Relaxed crystal structures

GaGeO3 (R-3), relaxed in r2SCAN:
{"group": "R-3", "cell": {"a": 5.238, "c": 12.265}, "sites": [["Ga", "6c", 0, 0, 0.3557], ["Ge", "6c", 0, 0, 0.1139], ["O", "18f", 0.3942, 0.0369, 0.0898]]}
